Relaxed structures from a DFT study of N on Si's site in free-standing monolayer WSi2N4

They can include metastable forms and reference structures, such as a clean host or a free molecule. Learned potentials proposed many of the starting structures, and made any amorphous part.

A slab (N145Si71W36, net moment 1 μB), relaxed in rev-vdW-DF2:
252
Lattice="17.4433 0 0 -8.7216 15.1063 0 0 0 23" pbc="T T F"
N 1.454 0.843 7.924
N 4.368 0.84 7.904
N 7.278 0.839 7.911
N 10.185 0.84 7.924
N 13.091 0.841 7.939
N 15.995 0.842 7.944
N 0.003 3.355 7.924
N 2.915 3.362 7.898
N 5.825 3.36 7.903
N 8.732 3.358 7.916
N 11.636 3.357 7.927
N 14.54 3.354 7.934
N -1.451 5.872 7.926
N 1.458 5.881 7.904
N 4.369 5.883 7.903
N 7.277 5.88 7.914
N 10.183 5.877 7.923
N 13.087 5.873 7.93
N -2.906 8.392 7.928
N 0.002 8.396 7.918
N 2.912 8.401 7.911
N 5.821 8.401 7.916
N 8.727 8.398 7.923
N 11.632 8.394 7.929
N -4.361 10.911 7.928
N -1.452 10.911 7.923
N 1.457 10.915 7.921
N 4.366 10.918 7.924
N 7.272 10.917 7.927
N 10.176 10.915 7.93
N -5.816 13.431 7.926
N -2.904 13.428 7.918
N 0.006 13.429 7.921
N 2.915 13.432 7.929
N 5.821 13.434 7.939
N 8.721 13.433 7.934
Si 0.004 1.681 8.435
Si 2.915 1.682 8.396
Si 5.824 1.68 8.4
Si 8.73 1.679 8.414
Si 11.636 1.679 8.429
Si 14.542 1.679 8.443
Si -1.45 4.194 8.425
Si 1.46 4.201 8.396
Si 4.371 4.202 8.393
Si 7.278 4.2 8.407
Si 10.183 4.198 8.419
Si 13.088 4.195 8.429
Si -2.904 6.713 8.425
Si 0.003 6.716 8.41
Si 2.913 6.721 8.4
Si 5.823 6.721 8.407
Si 8.729 6.718 8.417
Si 11.634 6.715 8.426
Si -4.359 9.233 8.427
Si -1.452 9.233 8.42
Si 1.457 9.236 8.414
Si 4.366 9.238 8.414
Si 7.273 9.238 8.419
Si 10.179 9.236 8.426
Si -5.814 11.752 8.425
Si -2.905 11.75 8.42
Si 0.003 11.751 8.419
Si 2.911 11.753 8.423
Si 5.819 11.755 8.429
Si 8.723 11.755 8.429
Si -7.268 14.272 8.425
Si -4.357 14.269 8.41
Si -1.448 14.268 8.414
Si 1.459 14.268 8.423
Si 4.366 14.27 8.436
Si 7.272 14.271 8.443
N 2.921 1.683 10.138
N 5.827 1.679 10.144
N 1.465 4.206 10.138
N 4.378 4.206 10.136
N 2.914 6.725 10.144
N 0.005 1.681 10.185
N 8.728 1.679 10.157
N 11.635 1.678 10.172
N 14.547 1.677 10.189
N -1.449 4.184 10.169
N 7.281 4.201 10.15
N 10.185 4.199 10.162
N 13.09 4.191 10.173
N -2.904 6.71 10.169
N 0.002 6.715 10.154
N 5.825 6.723 10.15
N 8.733 6.72 10.161
N 11.638 6.716 10.17
N -4.359 9.233 10.171
N -1.454 9.231 10.164
N 1.454 9.234 10.157
N 4.364 9.237 10.157
N 7.275 9.239 10.162
N 10.181 9.238 10.17
N -2.908 11.75 10.164
N -0.001 11.749 10.162
N -5.816 11.754 10.169
N 2.907 11.751 10.165
N 5.817 11.755 10.172
N 8.721 11.759 10.172
N -7.276 14.277 10.168
N -4.359 14.268 10.154
N -1.452 14.266 10.157
N 1.455 14.266 10.165
N 4.364 14.269 10.178
N 7.273 14.277 10.189
W 0.001 0.012 11.45
W 2.912 0.007 11.399
W 5.817 0.003 11.405
W 8.721 0 11.413
W 11.627 -0.001 11.425
W 14.537 0.001 11.442
W -1.443 2.513 11.45
W 1.479 2.533 11.392
W 4.378 2.526 11.385
W 7.275 2.521 11.404
W 10.177 2.519 11.415
W 13.089 2.513 11.433
W -2.901 5.03 11.421
W 0.008 5.036 11.399
W 2.924 5.046 11.385
W 5.827 5.043 11.396
W 8.73 5.04 11.41
W 11.636 5.035 11.421
W -4.354 7.553 11.426
W -1.449 7.55 11.415
W 1.457 7.554 11.405
W 4.367 7.558 11.404
W 7.276 7.558 11.41
W 10.183 7.558 11.42
W -5.811 10.077 11.426
W -2.906 10.072 11.419
W 0 10.07 11.414
W 2.907 10.07 11.413
W 5.817 10.072 11.415
W 8.725 10.077 11.421
W -7.269 12.597 11.421
W -4.361 12.594 11.415
W -1.455 12.589 11.414
W 1.452 12.588 11.418
W 4.359 12.588 11.425
W 7.267 12.596 11.433
N 2.934 1.7 12.624
N 1.485 4.209 12.624
N 4.376 4.205 12.64
N 0.069 1.718 12.736
N 5.815 1.684 12.652
N 8.716 1.681 12.663
N 11.618 1.679 12.671
N 14.536 1.67 12.699
N -1.441 4.194 12.659
N 7.274 4.201 12.655
N 10.177 4.198 12.668
N 13.088 4.194 12.677
N -2.894 6.704 12.676
N 0.008 6.705 12.658
N 2.912 6.711 12.652
N 5.821 6.716 12.655
N 8.727 6.717 12.666
N 11.636 6.714 12.676
N -4.356 9.235 12.678
N -1.451 9.228 12.668
N 1.453 9.225 12.663
N 4.36 9.226 12.663
N 7.271 9.232 12.668
N 10.179 9.237 12.676
N -0.005 11.747 12.668
N 2.901 11.743 12.671
N 5.81 11.74 12.671
N -5.816 11.766 12.676
N -2.909 11.753 12.668
N 8.722 11.755 12.677
N -7.264 14.279 12.659
N -4.364 14.279 12.658
N -1.46 14.27 12.663
N 1.445 14.265 12.671
N 4.352 14.262 12.683
N 7.261 14.271 12.699
N 0.228 1.81 14.17
Si 2.913 1.729 14.354
Si 5.803 1.686 14.397
Si 8.705 1.677 14.407
Si 11.601 1.669 14.418
Si -1.441 4.083 14.387
Si 1.5 4.176 14.354
Si 4.391 4.214 14.383
Si 7.278 4.201 14.399
Si 10.178 4.196 14.412
Si 13.09 4.175 14.423
Si -2.889 6.672 14.424
Si -0.002 6.677 14.4
Si 2.908 6.7 14.397
Si 5.824 6.72 14.399
Si 8.729 6.718 14.41
Si 11.638 6.71 14.421
Si -4.362 9.231 14.423
Si -1.46 9.216 14.413
Si 1.442 9.214 14.407
Si 4.351 9.218 14.407
Si 7.269 9.235 14.412
Si 10.177 9.241 14.421
Si -0.016 11.74 14.412
Si 2.89 11.736 14.416
Si 5.793 11.73 14.418
Si -5.841 11.786 14.424
Si -2.924 11.752 14.413
Si 8.707 11.766 14.423
Si -7.36 14.335 14.387
Si -4.394 14.284 14.4
Si -1.475 14.266 14.407
Si 1.433 14.259 14.417
Si 4.34 14.255 14.436
Si 14.529 1.614 14.475
Si 7.209 14.293 14.475
N 1.336 1.014 14.736
N 0.093 3.168 14.736
N 7.245 0.84 14.9
N 10.142 0.833 14.908
N 13.014 0.824 14.92
N 4.328 0.86 14.891
N 14.534 3.326 14.914
N 2.947 3.38 14.877
N 5.824 3.363 14.892
N 8.72 3.357 14.902
N 11.622 3.352 14.91
N -1.424 5.788 14.901
N 1.455 5.836 14.891
N 4.371 5.88 14.892
N 7.273 5.878 14.899
N 10.179 5.875 14.91
N 13.088 5.859 14.917
N -2.905 8.367 14.912
N -0.008 8.36 14.901
N 2.897 8.372 14.9
N 5.814 8.391 14.902
N 8.724 8.395 14.91
N 11.629 8.392 14.917
N -4.382 10.925 14.912
N -1.471 10.9 14.907
N 1.434 10.891 14.907
N 4.339 10.885 14.908
N 7.26 10.907 14.91
N 10.165 10.923 14.917
N -2.939 13.437 14.901
N -0.026 13.42 14.907
N 2.876 13.41 14.914
N 5.767 13.377 14.92
N 8.694 13.441 14.914
N -5.875 13.497 14.901
N 15.796 0.727 15.102

A slab (N145Si71W36, charge -1), relaxed in rev-vdW-DF2:
252
Lattice="17.4433 0 0 -8.7216 15.1063 0 0 0 23" pbc="T T F"
N 4.372 0.839 7.834
N 7.282 0.838 7.844
N 2.917 3.363 7.828
N 5.829 3.36 7.832
N 8.736 3.358 7.85
N 1.459 5.885 7.834
N 4.371 5.886 7.832
N 7.28 5.882 7.845
N 2.913 8.405 7.844
N 5.823 8.404 7.849
N 1.454 0.844 7.863
N 10.19 0.84 7.864
N 13.096 0.842 7.888
N 15.995 0.843 7.893
N 0.004 3.356 7.863
N 11.641 3.356 7.869
N 14.543 3.352 7.882
N -1.45 5.871 7.867
N 10.186 5.878 7.86
N 13.089 5.872 7.873
N -2.905 8.391 7.869
N 0.003 8.397 7.856
N 8.73 8.4 7.86
N 11.633 8.395 7.869
N -4.36 10.912 7.869
N -1.45 10.912 7.863
N 1.46 10.918 7.86
N 4.369 10.922 7.864
N 7.273 10.921 7.869
N 10.176 10.917 7.872
N -5.816 13.433 7.867
N -2.902 13.428 7.856
N 0.01 13.43 7.86
N 2.919 13.435 7.873
N 5.824 13.438 7.888
N 8.721 13.436 7.882
Si 2.918 1.683 8.337
Si 5.827 1.68 8.338
Si 1.462 4.203 8.337
Si 4.373 4.203 8.328
Si 7.281 4.2 8.345
Si 2.914 6.724 8.338
Si 5.824 6.723 8.345
Si 0.006 1.682 8.389
Si 8.734 1.679 8.356
Si 11.64 1.68 8.382
Si 14.545 1.679 8.406
Si -1.447 4.193 8.38
Si 10.187 4.198 8.364
Si 13.092 4.193 8.383
Si -2.902 6.712 8.375
Si 0.005 6.717 8.356
Si 8.732 6.72 8.359
Si 11.637 6.715 8.373
Si -4.357 9.234 8.375
Si -1.45 9.233 8.367
Si 1.458 9.238 8.358
Si 4.367 9.242 8.356
Si 7.275 9.241 8.363
Si 10.181 9.238 8.373
Si -5.814 11.755 8.375
Si -2.904 11.751 8.367
Si 0.005 11.752 8.366
Si 2.914 11.756 8.372
Si 5.821 11.759 8.382
Si 8.723 11.759 8.383
Si -7.268 14.275 8.379
Si -4.356 14.27 8.356
Si -1.446 14.268 8.358
Si 1.463 14.27 8.372
Si 4.37 14.272 8.395
Si 7.273 14.275 8.406
N 0.006 1.682 10.131
N 2.932 1.679 10.071
N 5.832 1.678 10.078
N 8.73 1.678 10.096
N 11.64 1.678 10.12
N 14.551 1.676 10.148
N -1.447 4.182 10.119
N 1.466 4.217 10.071
N 4.384 4.209 10.065
N 7.285 4.202 10.084
N 10.189 4.2 10.103
N 13.094 4.187 10.123
N -2.902 6.709 10.115
N 0.003 6.716 10.096
N 2.915 6.729 10.078
N 5.828 6.726 10.084
N 8.736 6.722 10.099
N 11.64 6.716 10.114
N -4.358 9.233 10.116
N -1.453 9.231 10.108
N 1.454 9.236 10.098
N 4.365 9.239 10.096
N 7.278 9.241 10.103
N 10.183 9.24 10.114
N -2.908 11.75 10.108
N 0 11.75 10.106
N -5.816 11.757 10.115
N 2.909 11.753 10.111
N 5.819 11.759 10.12
N 8.72 11.764 10.122
N -7.277 14.28 10.119
N -4.357 14.268 10.096
N -1.45 14.266 10.098
N 1.458 14.267 10.111
N 4.367 14.271 10.133
N 7.273 14.281 10.148
W 2.914 0.01 11.345
W 5.818 0.004 11.345
W 1.489 2.538 11.317
W 4.383 2.53 11.316
W 7.276 2.523 11.339
W 0.012 5.036 11.345
W 2.929 5.049 11.316
W 5.831 5.045 11.329
W 8.732 5.041 11.348
W 1.459 7.554 11.345
W 4.369 7.558 11.339
W 7.278 7.56 11.348
W 0.004 0.019 11.409
W 8.722 0.001 11.356
W 11.629 0 11.375
W 14.54 0.002 11.406
W -1.436 2.511 11.409
W 10.178 2.52 11.356
W 13.094 2.51 11.39
W -2.897 5.027 11.371
W 11.639 5.035 11.367
W -1.448 7.55 11.36
W -4.352 7.553 11.371
W 10.185 7.559 11.363
W -5.81 10.079 11.371
W -2.905 10.072 11.364
W 0.001 10.07 11.358
W 2.908 10.071 11.356
W 5.818 10.072 11.356
W 8.726 10.08 11.366
W -7.27 12.601 11.371
W -4.361 12.596 11.36
W -1.454 12.59 11.358
W 1.452 12.588 11.364
W 4.36 12.589 11.375
W 7.267 12.602 11.389
N 2.947 1.709 12.559
N 5.818 1.689 12.589
N 8.714 1.684 12.602
N 11.61 1.683 12.616
N -1.439 4.193 12.613
N 1.5 4.215 12.559
N 4.381 4.208 12.572
N 7.275 4.203 12.591
N 10.175 4.2 12.609
N 13.088 4.195 12.627
N -2.893 6.705 12.623
N 0.011 6.706 12.602
N 2.918 6.712 12.589
N 5.823 6.716 12.591
N 8.728 6.718 12.605
N 11.636 6.715 12.62
N -4.355 9.235 12.623
N -1.451 9.228 12.613
N 1.454 9.224 12.606
N 4.361 9.222 12.602
N 7.271 9.23 12.608
N 10.18 9.237 12.62
N -0.006 11.746 12.612
N 2.9 11.741 12.617
N 5.809 11.731 12.616
N -5.815 11.766 12.623
N -2.909 11.754 12.613
N 8.723 11.755 12.626
N -7.263 14.281 12.612
N -4.362 14.28 12.602
N -1.46 14.271 12.606
N 1.442 14.265 12.617
N 4.349 14.26 12.64
N 14.541 1.667 12.671
N 0.126 1.751 12.67
N 7.261 14.277 12.671
N 0.232 1.812 14.11
Si 2.908 1.724 14.289
Si 5.8 1.686 14.332
Si 8.696 1.677 14.345
Si 1.494 4.174 14.289
Si 4.386 4.211 14.314
Si 7.275 4.201 14.333
Si -0.002 6.67 14.345
Si 2.907 6.697 14.332
Si 5.823 6.718 14.333
Si 8.729 6.718 14.348
Si 1.439 9.21 14.349
Si 4.347 9.21 14.345
Si -4.4 14.287 14.345
Si -1.48 14.265 14.35
Si -7.373 14.354 14.35
Si 11.585 1.668 14.362
Si -1.431 4.062 14.35
Si 10.176 4.196 14.353
Si 13.093 4.165 14.374
Si -2.887 6.666 14.371
Si 11.639 6.708 14.364
Si -4.363 9.231 14.367
Si -1.461 9.213 14.357
Si 7.268 9.233 14.352
Si 10.176 9.244 14.364
Si -0.019 11.738 14.356
Si 2.887 11.733 14.363
Si 5.783 11.716 14.362
Si -5.846 11.791 14.371
Si -2.927 11.752 14.357
Si 8.7 11.774 14.374
Si 1.429 14.257 14.363
Si 4.34 14.255 14.401
Si 14.528 1.583 14.476
Si 7.182 14.308 14.475
N 1.363 1.011 14.683
N 0.104 3.193 14.684
N 7.24 0.84 14.844
N 4.335 0.861 14.833
N 2.95 3.381 14.813
N 5.824 3.365 14.829
N 8.716 3.358 14.843
N 1.46 5.841 14.832
N 4.372 5.879 14.829
N 7.273 5.877 14.839
N -0.01 8.359 14.848
N 2.894 8.367 14.844
N 5.813 8.387 14.843
N -2.942 13.436 14.848
N 10.123 0.832 14.854
N 12.969 0.821 14.875
N 14.527 3.321 14.874
N 11.613 3.353 14.857
N -1.425 5.786 14.852
N 10.177 5.876 14.854
N 13.086 5.857 14.865
N -2.907 8.366 14.86
N 8.723 8.393 14.854
N 11.628 8.392 14.864
N -4.384 10.924 14.86
N -1.475 10.898 14.854
N 1.428 10.887 14.854
N 4.328 10.869 14.854
N 7.257 10.898 14.856
N 10.162 10.922 14.865
N 5.743 13.339 14.874
N -0.033 13.417 14.854
N 2.865 13.403 14.866
N 8.687 13.438 14.874
N -5.877 13.497 14.852
N 15.682 0.662 15.172

A slab (N145Si71W36, charge -2, net moment 1 μB), relaxed in rev-vdW-DF2:
252
Lattice="17.4433 0 0 -8.7216 15.1063 0 0 0 23" pbc="T T F"
N 4.361 0.84 7.826
N 7.268 0.841 7.821
N 10.179 0.842 7.822
N 13.088 0.844 7.839
N 0.001 3.357 7.825
N 2.911 3.358 7.813
N 5.816 3.357 7.813
N 8.722 3.358 7.811
N 11.629 3.357 7.815
N 14.536 3.356 7.824
N -1.453 5.88 7.809
N 1.456 5.887 7.797
N 4.364 5.88 7.81
N 7.269 5.879 7.81
N 10.175 5.879 7.81
N 13.082 5.878 7.812
N -2.909 8.402 7.814
N 0.001 8.405 7.811
N 2.912 8.407 7.811
N 5.818 8.403 7.819
N 8.722 8.401 7.818
N 11.627 8.401 7.818
N -4.367 10.922 7.832
N -1.455 10.921 7.824
N 1.458 10.923 7.824
N 4.37 10.925 7.832
N 7.273 10.924 7.841
N 10.172 10.923 7.839
N -2.912 13.435 7.834
N 0.002 13.435 7.827
N 2.916 13.438 7.836
N 1.45 0.845 7.855
N 15.994 0.845 7.857
N -5.824 13.441 7.857
N 5.827 13.443 7.86
N 8.723 13.442 7.865
Si 2.91 1.682 8.344
Si 5.814 1.68 8.336
Si 8.722 1.68 8.329
Si 11.632 1.681 8.339
Si -1.453 4.2 8.329
Si 1.457 4.205 8.313
Si 4.363 4.199 8.326
Si 7.268 4.198 8.322
Si 10.175 4.198 8.322
Si 13.082 4.197 8.328
Si -2.908 6.72 8.321
Si 0.002 6.723 8.316
Si 2.91 6.724 8.316
Si 5.816 6.72 8.324
Si 8.722 6.72 8.323
Si 11.628 6.719 8.323
Si -4.363 9.24 8.332
Si -1.454 9.241 8.328
Si 1.456 9.243 8.327
Si 4.365 9.244 8.332
Si 7.271 9.242 8.337
Si 10.174 9.241 8.335
Si -2.911 11.758 8.343
Si 0.001 11.758 8.337
Si 2.913 11.76 8.344
Si -1.455 14.272 8.341
Si 1.458 14.273 8.342
Si 0.001 1.686 8.373
Si 14.54 1.683 8.361
Si -5.82 11.761 8.358
Si 5.822 11.763 8.359
Si 8.723 11.764 8.366
Si -7.272 14.28 8.388
Si -4.365 14.275 8.358
Si 4.369 14.276 8.363
Si 7.276 14.281 8.39
N 1.464 4.224 10.042
N -0.003 1.688 10.11
N 2.92 1.673 10.077
N 5.813 1.676 10.072
N 8.722 1.676 10.065
N 11.63 1.676 10.075
N 14.54 1.679 10.097
N -1.459 4.2 10.062
N 4.369 4.195 10.061
N 7.268 4.199 10.058
N 10.173 4.197 10.058
N 13.076 4.193 10.063
N -2.91 6.722 10.057
N 0 6.727 10.052
N 2.913 6.731 10.052
N 5.818 6.72 10.06
N 8.721 6.719 10.059
N 11.626 6.718 10.059
N -4.362 9.237 10.068
N -1.454 9.239 10.065
N 1.455 9.242 10.065
N 4.365 9.243 10.068
N 7.272 9.242 10.073
N 10.173 9.24 10.071
N -5.823 11.762 10.093
N -2.91 11.755 10.079
N 0.001 11.754 10.074
N 2.913 11.758 10.08
N 5.824 11.765 10.094
N 8.725 11.771 10.103
N -7.282 14.29 10.128
N -4.368 14.272 10.094
N -1.456 14.267 10.077
N 1.457 14.268 10.078
N 4.372 14.275 10.098
N 7.289 14.292 10.129
W 5.812 0.002 11.336
W 8.721 0.001 11.327
W 11.631 0.002 11.338
W 1.476 2.548 11.294
W 4.36 2.517 11.334
W 7.268 2.52 11.315
W 10.173 2.52 11.317
W 13.082 2.518 11.335
W 0.003 5.05 11.3
W 5.816 5.038 11.314
W 8.72 5.038 11.311
W 11.624 5.037 11.312
W 14.526 5.043 11.306
W 2.92 5.052 11.301
W -4.363 7.555 11.315
W -1.454 7.557 11.314
W 1.456 7.56 11.312
W 4.365 7.561 11.313
W 7.269 7.558 11.317
W 10.174 7.556 11.316
W -5.816 10.072 11.327
W -2.908 10.073 11.325
W 0 10.073 11.323
W 2.909 10.076 11.325
W 5.818 10.077 11.33
W 8.723 10.079 11.335
W -4.363 12.593 11.342
W -1.455 12.59 11.331
W 1.455 12.591 11.332
W 4.366 12.595 11.345
W 0.01 0.033 11.417
W 2.902 0.01 11.366
W 14.546 0.011 11.37
W -1.458 2.539 11.355
W -7.27 12.607 11.37
W 7.274 12.607 11.366
N -1.476 4.229 12.55
N 1.481 4.234 12.526
N 2.894 1.693 12.599
N 5.827 1.688 12.572
N 8.719 1.684 12.57
N 11.615 1.687 12.576
N 14.527 1.692 12.61
N 4.364 4.205 12.57
N 7.27 4.201 12.564
N 10.169 4.2 12.564
N 13.071 4.205 12.568
N -2.909 6.714 12.566
N 0 6.715 12.561
N 2.913 6.721 12.562
N 5.817 6.716 12.565
N 8.721 6.714 12.566
N 11.626 6.713 12.566
N -4.359 9.223 12.573
N -1.453 9.228 12.573
N 1.454 9.23 12.573
N 4.362 9.23 12.575
N 7.269 9.228 12.578
N 10.176 9.225 12.577
N -5.809 11.731 12.587
N -2.905 11.745 12.585
N 0 11.747 12.581
N 2.905 11.747 12.586
N 5.814 11.741 12.593
N 8.723 11.745 12.605
N -4.357 14.266 12.599
N -1.452 14.267 12.583
N 1.451 14.268 12.584
N 4.358 14.269 12.604
N 7.27 14.278 12.64
N 0.039 1.851 12.651
N -7.26 14.288 12.658
N 0.535 2.239 13.913
Si 5.804 1.669 14.32
Si 8.712 1.672 14.314
Si 11.613 1.669 14.323
Si -1.504 4.149 14.283
Si 1.479 4.145 14.275
Si 4.354 4.175 14.323
Si 7.262 4.191 14.307
Si 10.167 4.192 14.307
Si 13.07 4.177 14.314
Si -2.902 6.687 14.312
Si 0.004 6.675 14.306
Si 2.905 6.695 14.309
Si 5.811 6.707 14.309
Si 8.719 6.709 14.309
Si 11.629 6.704 14.309
Si -4.352 9.208 14.317
Si -1.45 9.213 14.317
Si 1.451 9.215 14.317
Si 4.356 9.22 14.318
Si 7.267 9.228 14.322
Si 10.174 9.224 14.321
Si -5.801 11.717 14.334
Si -2.908 11.743 14.332
Si -0.001 11.74 14.325
Si 2.907 11.742 14.332
Si 5.811 11.743 14.342
Si -1.462 14.261 14.33
Si 1.452 14.26 14.33
Si 2.785 1.631 14.407
Si 14.571 1.614 14.405
Si 8.72 11.761 14.356
Si -4.384 14.275 14.362
Si 4.376 14.267 14.362
Si 7.269 14.337 14.439
Si -7.251 14.284 14.471
N -0.02 3.343 14.654
N 4.39 0.849 14.809
N 7.272 0.836 14.819
N 10.153 0.835 14.821
N 13.019 0.837 14.835
N 2.925 3.363 14.841
N 5.823 3.357 14.813
N 8.715 3.356 14.811
N 11.607 3.356 14.814
N 14.498 3.35 14.819
N -1.453 5.838 14.809
N 1.462 5.849 14.796
N 4.365 5.87 14.81
N 7.267 5.871 14.811
N 10.171 5.871 14.811
N 13.076 5.865 14.811
N -2.899 8.366 14.818
N 0 8.365 14.813
N 2.904 8.376 14.816
N 5.812 8.382 14.818
N 8.72 8.38 14.82
N 11.63 8.377 14.817
N -4.343 10.869 14.827
N -1.45 10.892 14.825
N 1.449 10.893 14.825
N 4.35 10.886 14.829
N 7.265 10.889 14.834
N 10.177 10.885 14.831
N -5.773 13.341 14.844
N -2.902 13.416 14.832
N -0.003 13.417 14.828
N 2.896 13.415 14.835
N 5.792 13.38 14.849
N 8.716 13.399 14.872
N 15.831 0.763 15.007
N 1.726 0.625 15.203
